Relaxed structures from a DFT study of AlMeCl2 adsorbed on amorphous HfO2 with 6.7 OH per nm²

They can include metastable forms and reference structures, such as a clean host or a free molecule. Learned potentials proposed many of the starting structures, and made any amorphous part.

A slab (AlCCl2H17Hf28O63), relaxed in r2SCAN+rVV10 with the first 49 atoms held:
112
Lattice="11.0452 0 0 -0.3012 10.8186 0 0 0 34" pbc="T T F"
H 3.936 6.808 5
O 4.146 7.473 5.655
H 0.503 1.544 6.021
H 2.618 3.776 6.006
O 1.034 0.885 6.479
O 1.971 3.436 6.627
H 6.892 8.544 6.691
O 1.544 9.102 6.869
O 9.528 8.735 7.066
Hf 3.057 7.979 7.209
H 4.377 10.627 7.22
O 2.018 6.307 7.3
O 4.565 9.685 7.311
O 6.901 8.257 7.61
Hf -0.088 9.996 7.559
O 10.165 4.413 7.75
Hf 2.333 1.742 7.914
O 4.261 1.958 7.916
Hf 1.026 4.792 7.981
H 6.879 6.044 7.958
O 9.872 0.572 8.287
O 6.962 5.309 8.578
O 7.571 2.533 8.751
Hf 8.725 8.243 8.782
O 1.72 0.124 8.932
Hf 5.617 9.168 9.042
O 1.548 3.061 9.13
Hf 8.717 4.309 9.109
O 3.958 7.954 9.117
Hf 5.618 2.347 9.356
O 9.403 6.454 9.389
O 10.53 9.066 9.431
O 5.564 0.263 9.567
Hf 8.797 1.012 9.78
O 7.66 9.826 9.836
O 0.983 5.385 9.872
O 5.046 4.194 9.951
O 6.887 7.56 9.973
O 9.74 2.813 10.215
Hf 6.206 5.764 10.69
O 1.466 8.172 10.661
Hf 0.733 10.249 10.7
Hf -0.152 6.857 10.828
Hf 0.517 3.438 10.92
O 7.726 4.499 10.956
O 4.279 2.079 11.061
O 6.846 1.814 11.203
Hf 3.387 7.977 11.179
O 5.192 9.052 11.168
O 9.955 0.169 11.263
O 0.979 1.478 11.335
O 4.178 6.119 11.331
Hf 5.165 0.303 11.637
O 10.297 5.04 11.589
O 2.8 10.18 11.554
Hf 4.016 3.997 11.757
O 9.408 8.116 11.798
Hf 7.381 8.673 11.773
O 2.08 3.866 12.156
O 6.803 6.846 12.491
O 6.682 10.441 12.528
Hf 7.479 3.133 12.601
O 5.77 4.258 12.581
O 0.453 9.921 12.73
O 0.41 6.871 12.894
Hf 10.779 1.065 12.983
O -0.087 3.153 13.214
O 8.845 1.721 13.271
O 3.032 8.133 13.253
O 4.416 0.234 13.52
Hf 10.236 5.153 13.573
Hf 10.158 8.618 13.746
O 8.283 4.713 13.757
H 5.718 4.987 13.782
Hf 2.256 10.117 13.761
O 7.917 8.74 13.895
O 3.171 5.231 13.964
O 1.564 1.24 14.063
O 6.539 1.878 14.058
Hf 7.9 0.147 14.173
O 3.885 2.921 14.244
Hf 1.837 3.332 14.15
Hf 7.487 6.63 14.446
Hf 1.909 6.835 14.365
O 9.609 10.527 14.387
O 9.516 6.852 14.565
O 5.776 5.439 14.711
O 0.756 5.043 14.814
O 0.993 8.643 14.85
Hf 4.907 1.41 15.087
Hf 4.161 4.745 15.693
H 5.784 8.352 15.711
O 3.155 10.73 15.689
O 6.565 0.082 15.81
O 6.453 7.716 15.994
O 2.996 6.499 16.133
O 2.431 3.574 16.227
O 5.254 3.013 16.49
H 6.137 10.249 16.513
H 2.865 10.408 16.547
H 6.181 3.221 16.675
H 1.76 4.051 16.73
Cl 7.975 5.462 16.807
H 3.214 7.106 16.863
O 5.025 5.581 17.514
Al 6.12 7.049 17.664
Cl 4.434 8.631 17.877
H 5.418 4.857 18.017
H 8.001 7.962 19.098
C 7.119 7.346 19.302
H 7.5 6.412 19.724
H 6.532 7.857 20.067

A slab (AlCCl2H17Hf28O63), relaxed in r2SCAN+rVV10 with the first 49 atoms held:
112
Lattice="11.0452 0 0 -0.3012 10.8186 0 0 0 34" pbc="T T F"
H 3.936 6.808 5
O 4.146 7.473 5.655
H 0.503 1.544 6.021
H 2.618 3.776 6.006
O 1.034 0.885 6.479
O 1.971 3.436 6.627
H 6.892 8.544 6.691
O 1.544 9.102 6.869
O 9.528 8.735 7.066
Hf 3.057 7.979 7.209
H 4.377 10.627 7.22
O 2.018 6.307 7.3
O 4.565 9.685 7.311
O 6.901 8.257 7.61
Hf -0.088 9.996 7.559
O 10.165 4.413 7.75
Hf 2.333 1.742 7.914
O 4.261 1.958 7.916
Hf 1.026 4.792 7.981
H 6.879 6.044 7.958
O 9.872 0.572 8.287
O 6.962 5.309 8.578
O 7.571 2.533 8.751
Hf 8.725 8.243 8.782
O 1.72 0.124 8.932
Hf 5.617 9.168 9.042
O 1.548 3.061 9.13
Hf 8.717 4.309 9.109
O 3.958 7.954 9.117
Hf 5.618 2.347 9.356
O 9.403 6.454 9.389
O 10.53 9.066 9.431
O 5.564 0.263 9.567
Hf 8.797 1.012 9.78
O 7.66 9.826 9.836
O 0.983 5.385 9.872
O 5.046 4.194 9.951
O 6.887 7.56 9.973
O 9.74 2.813 10.215
Hf 6.206 5.764 10.69
O 1.466 8.172 10.661
Hf 0.733 10.249 10.7
Hf -0.152 6.857 10.828
Hf 0.517 3.438 10.92
O 7.726 4.499 10.956
O 4.279 2.079 11.061
O 6.846 1.814 11.203
Hf 3.387 7.977 11.179
O 5.192 9.052 11.168
O 9.958 0.179 11.251
O 0.988 1.483 11.336
O 4.173 6.118 11.336
O 2.793 10.183 11.546
Hf 5.172 0.302 11.645
O 10.286 5.043 11.58
Hf 4.027 3.986 11.78
O 9.399 8.108 11.833
Hf 7.382 8.681 11.766
O 2.078 3.924 12.157
O 6.773 6.856 12.455
O 6.708 10.445 12.529
Hf 7.471 3.12 12.599
O 5.786 4.286 12.59
O 0.445 9.904 12.725
O 0.408 6.86 12.904
Hf 10.765 1.068 12.972
O -0.083 3.158 13.193
O 3.009 8.125 13.248
O 8.839 1.737 13.319
O 4.429 0.135 13.527
Hf 10.253 5.146 13.563
O 8.287 4.721 13.799
H 5.72 5 13.823
Hf 10.162 8.611 13.791
Hf 2.242 10.098 13.752
O 7.862 8.697 13.937
O 6.5 1.873 13.997
O 3.193 5.261 14.027
O 1.542 1.24 14.064
O 3.882 2.901 14.132
Hf 1.853 3.324 14.137
Hf 7.882 0.136 14.208
O 9.595 10.516 14.309
Hf 7.506 6.619 14.358
Hf 1.91 6.821 14.367
O 9.519 6.819 14.605
O 5.81 5.448 14.75
O 0.753 5.033 14.816
O 0.982 8.64 14.86
Hf 4.877 1.398 15.04
O 3.084 10.752 15.69
O 6.484 0.113 15.768
Hf 4.178 4.767 15.775
O 2.408 3.588 16.207
O 2.928 6.511 16.203
O 7.161 6.911 16.416
O 5.074 2.927 16.486
H 6.069 10.255 16.459
H 2.501 10.799 16.453
H 1.71 4.103 16.629
H 6.424 6.302 16.735
H 3.081 7.132 16.919
Cl 8.856 9.497 17.058
H 5.597 3.035 17.285
O 5.152 5.492 17.412
Al 7.529 7.971 17.824
H 4.87 6.181 18.019
Cl 5.544 8.892 18.136
H 9.128 6.523 19.177
C 8.165 7.002 19.375
H 7.466 6.214 19.671
H 8.3 7.657 20.239
